Relaxed structures: P-3m1 Ag2BaS2(0001) on P63/mmc MoSe2(0001)

4 cells of Ag2BaS2(0001) on 7 of MoSe2(0001), with [2-1-10] along [5-4-10]; the film is strained by +0.6% and +0.6% in the plane and −0.4% along its normal. The learned potential PET-MAD placed the film on the substrate, for up to three pairs of terminations. DFT then relaxed up to 6 Å on each side of the interface, with the rest of the substrate held and the rest of the film rigid, and the same atoms of each slab alone.

The interface (32 Ag, 16 Ba, 28 Mo, 32 S and 56 Se atoms), relaxed in r2SCAN+rVV10:
164
Lattice="-1.655 8.5995 0 -6.6199 -5.733 0 0 0 67.2" pbc="T T F"
Se -6.615 -1.911 7.495
Se -3.305 -1.911 7.495
Se -4.96 0.955 7.495
Se -1.65 0.955 7.495
Se -6.615 3.822 7.495
Se -3.305 3.822 7.495
Se -1.65 6.688 7.495
Mo -6.617 -3.823 9.149
Mo -4.962 -0.956 9.149
Mo -1.652 -0.956 9.149
Mo -6.617 1.91 9.149
Mo -3.307 1.91 9.149
Mo -4.962 4.777 9.149
Mo -1.652 4.777 9.149
Se -6.617 -1.912 10.798
Se -3.307 -1.912 10.798
Se -4.962 0.954 10.798
Se -1.653 0.954 10.798
Se -6.617 3.821 10.798
Se -3.308 3.821 10.798
Se -1.653 6.687 10.798
Se -6.62 -3.822 14.083
Se -4.965 -0.955 14.083
Se -1.655 -0.956 14.083
Se -6.62 1.911 14.083
Se -3.31 1.911 14.083
Se -4.965 4.777 14.083
Se -1.655 4.777 14.083
Mo -6.62 -1.911 15.742
Mo -3.31 -1.911 15.742
Mo -4.965 0.956 15.742
Mo -1.655 0.955 15.742
Mo -6.62 3.822 15.742
Mo -3.31 3.822 15.742
Mo -1.655 6.689 15.742
Se -6.62 -3.822 17.401
Se -4.965 -0.955 17.401
Se -1.655 -0.956 17.401
Se -6.62 1.911 17.401
Se -3.31 1.911 17.401
Se -4.965 4.777 17.401
Se -1.655 4.777 17.401
Se -6.62 -1.911 20.646
Se -3.31 -1.911 20.646
Se -4.965 0.956 20.646
Se -1.655 0.955 20.646
Se -6.62 3.822 20.646
Se -3.31 3.822 20.646
Se -1.655 6.689 20.646
Mo -6.62 -3.822 22.305
Mo -4.965 -0.955 22.305
Mo -1.655 -0.956 22.305
Mo -6.62 1.911 22.305
Mo -3.31 1.911 22.305
Mo -4.965 4.777 22.305
Mo -1.655 4.777 22.305
Se -6.62 -1.911 23.964
Se -3.31 -1.911 23.964
Se -4.965 0.956 23.964
Se -1.655 0.955 23.964
Se -6.62 3.822 23.964
Se -3.31 3.822 23.964
Se -1.655 6.689 23.964
Se -6.62 -3.816 27.21
Se -4.963 -0.937 27.216
Se -1.664 -0.947 27.217
Se -6.617 1.924 27.21
Se -3.306 1.916 27.216
Se -4.971 4.79 27.211
Se -1.657 4.788 27.195
Mo -6.624 -1.9 28.856
Mo -3.318 -1.907 28.877
Mo -4.968 0.974 28.875
Mo -1.648 0.964 28.875
Mo -6.622 3.831 28.87
Mo -3.31 3.833 28.857
Mo -1.656 6.695 28.857
Se -6.616 -3.798 30.529
Se -1.656 -0.962 30.525
Se -4.983 -0.934 30.526
Se -6.634 1.92 30.53
Se -3.295 1.93 30.527
Se -4.96 4.778 30.531
Se -1.657 4.787 30.498
Ag -5.777 -0.366 33.259
Ag -2.435 2.491 33.262
Ag -6.591 3.922 33.313
Ag -3.287 6.768 33.261
S -4.103 -2.298 33.894
S -0.799 0.579 33.89
S -4.945 2.004 33.885
S -1.627 4.874 33.913
Ba -6.587 -2.767 35.784
Ba -3.282 0.097 35.773
Ba -7.424 1.533 35.783
Ba -4.109 4.391 35.784
S -5.764 -0.378 37.613
S -2.452 2.482 37.613
S -6.592 3.918 37.615
S -3.285 6.784 37.613
Ag -4.111 -2.295 38.478
Ag -0.801 0.572 38.478
Ag -4.938 2.005 38.478
Ag -1.628 4.872 38.478
Ag -5.766 -0.384 40.25
Ag -2.456 2.483 40.25
Ag -6.593 3.916 40.25
Ag -3.283 6.783 40.25
S -4.111 -2.294 41.118
S -0.8 0.573 41.118
S -4.938 2.006 41.118
S -1.628 4.872 41.118
Ba -6.592 -2.772 42.95
Ba -3.283 0.094 42.95
Ba -7.42 1.527 42.95
Ba -4.11 4.394 42.95
S -5.765 -0.383 44.78
S -2.455 2.483 44.78
S -6.593 3.917 44.78
S -3.283 6.783 44.78
Ag -4.111 -2.295 45.648
Ag -0.801 0.572 45.648
Ag -4.938 2.005 45.648
Ag -1.628 4.872 45.648
Ag -5.766 -0.384 47.421
Ag -2.456 2.483 47.421
Ag -6.593 3.916 47.421
Ag -3.283 6.783 47.421
S -4.111 -2.294 48.288
S -0.8 0.573 48.288
S -4.938 2.006 48.288
S -1.628 4.872 48.288
Ba -6.592 -2.772 50.12
Ba -3.283 0.094 50.12
Ba -7.42 1.527 50.12
Ba -4.11 4.394 50.12
S -5.765 -0.383 51.95
S -2.455 2.483 51.95
S -6.593 3.917 51.95
S -3.283 6.783 51.95
Ag -4.111 -2.295 52.818
Ag -0.801 0.572 52.818
Ag -4.938 2.005 52.818
Ag -1.628 4.872 52.818
Ag -5.766 -0.384 54.591
Ag -2.456 2.483 54.591
Ag -6.593 3.916 54.591
Ag -3.283 6.783 54.591
S -4.107 -2.295 55.471
S -0.797 0.572 55.471
S -4.934 2.005 55.471
S -1.625 4.872 55.471
Ba -6.589 -2.772 57.302
Ba -3.279 0.095 57.302
Ba -7.416 1.528 57.302
Ba -4.106 4.394 57.302
S -5.762 -0.384 59.221
S -2.452 2.482 59.221
S -6.589 3.916 59.221
S -3.279 6.782 59.221
Ag -4.109 -2.295 59.681
Ag -0.799 0.572 59.681
Ag -4.937 2.005 59.681
Ag -1.627 4.872 59.681

The strained slab of P-3m1 Ag2BaS2(0001) alone (32 Ag, 16 Ba and 32 S atoms), relaxed in r2SCAN+rVV10:
80
Lattice="-1.655 8.5995 0 -6.6199 -5.733 0 0 0 40.32" pbc="T T F"
Ag -5.766 -0.38 7.014
Ag -2.456 2.487 7.014
Ag -6.594 3.921 7.014
Ag -3.283 6.786 7.014
S -4.112 -2.29 7.476
S -0.802 0.576 7.475
S -4.939 2.009 7.475
S -1.629 4.875 7.476
Ba -6.595 -2.768 9.399
Ba -3.284 0.099 9.394
Ba -7.422 1.531 9.393
Ba -4.113 4.398 9.397
S -5.766 -0.379 11.223
S -2.456 2.487 11.224
S -6.594 3.92 11.224
S -3.283 6.787 11.223
Ag -4.113 -2.29 12.103
Ag -0.803 0.577 12.103
Ag -4.941 2.01 12.103
Ag -1.631 4.876 12.103
Ag -5.768 -0.379 13.876
Ag -2.458 2.487 13.876
Ag -6.596 3.921 13.876
Ag -3.286 6.787 13.876
S -4.113 -2.289 14.743
S -0.803 0.577 14.743
S -4.94 2.01 14.743
S -1.63 4.877 14.743
Ba -6.595 -2.768 16.575
Ba -3.285 0.099 16.575
Ba -7.422 1.532 16.575
Ba -4.113 4.399 16.575
S -5.768 -0.379 18.405
S -2.458 2.488 18.405
S -6.595 3.921 18.405
S -3.285 6.788 18.405
Ag -4.113 -2.29 19.273
Ag -0.803 0.577 19.273
Ag -4.941 2.01 19.273
Ag -1.631 4.876 19.273
Ag -5.768 -0.379 21.046
Ag -2.458 2.487 21.046
Ag -6.596 3.921 21.046
Ag -3.286 6.787 21.046
S -4.113 -2.289 21.914
S -0.803 0.577 21.914
S -4.94 2.01 21.914
S -1.63 4.877 21.914
Ba -6.595 -2.768 23.745
Ba -3.285 0.099 23.745
Ba -7.422 1.532 23.745
Ba -4.113 4.399 23.745
S -5.768 -0.379 25.576
S -2.458 2.488 25.576
S -6.595 3.921 25.576
S -3.285 6.788 25.576
Ag -4.113 -2.29 26.443
Ag -0.803 0.577 26.443
Ag -4.941 2.01 26.443
Ag -1.631 4.876 26.443
Ag -5.768 -0.379 28.216
Ag -2.458 2.487 28.216
Ag -6.596 3.921 28.216
Ag -3.286 6.787 28.216
S -4.109 -2.29 29.096
S -0.799 0.576 29.096
S -4.937 2.01 29.096
S -1.627 4.876 29.096
Ba -6.591 -2.767 30.927
Ba -3.281 0.099 30.927
Ba -7.419 1.532 30.927
Ba -4.109 4.399 30.927
S -5.764 -0.379 32.846
S -2.454 2.487 32.846
S -6.592 3.92 32.846
S -3.282 6.787 32.846
Ag -4.112 -2.29 33.306
Ag -0.802 0.576 33.306
Ag -4.939 2.01 33.306
Ag -1.629 4.876 33.306
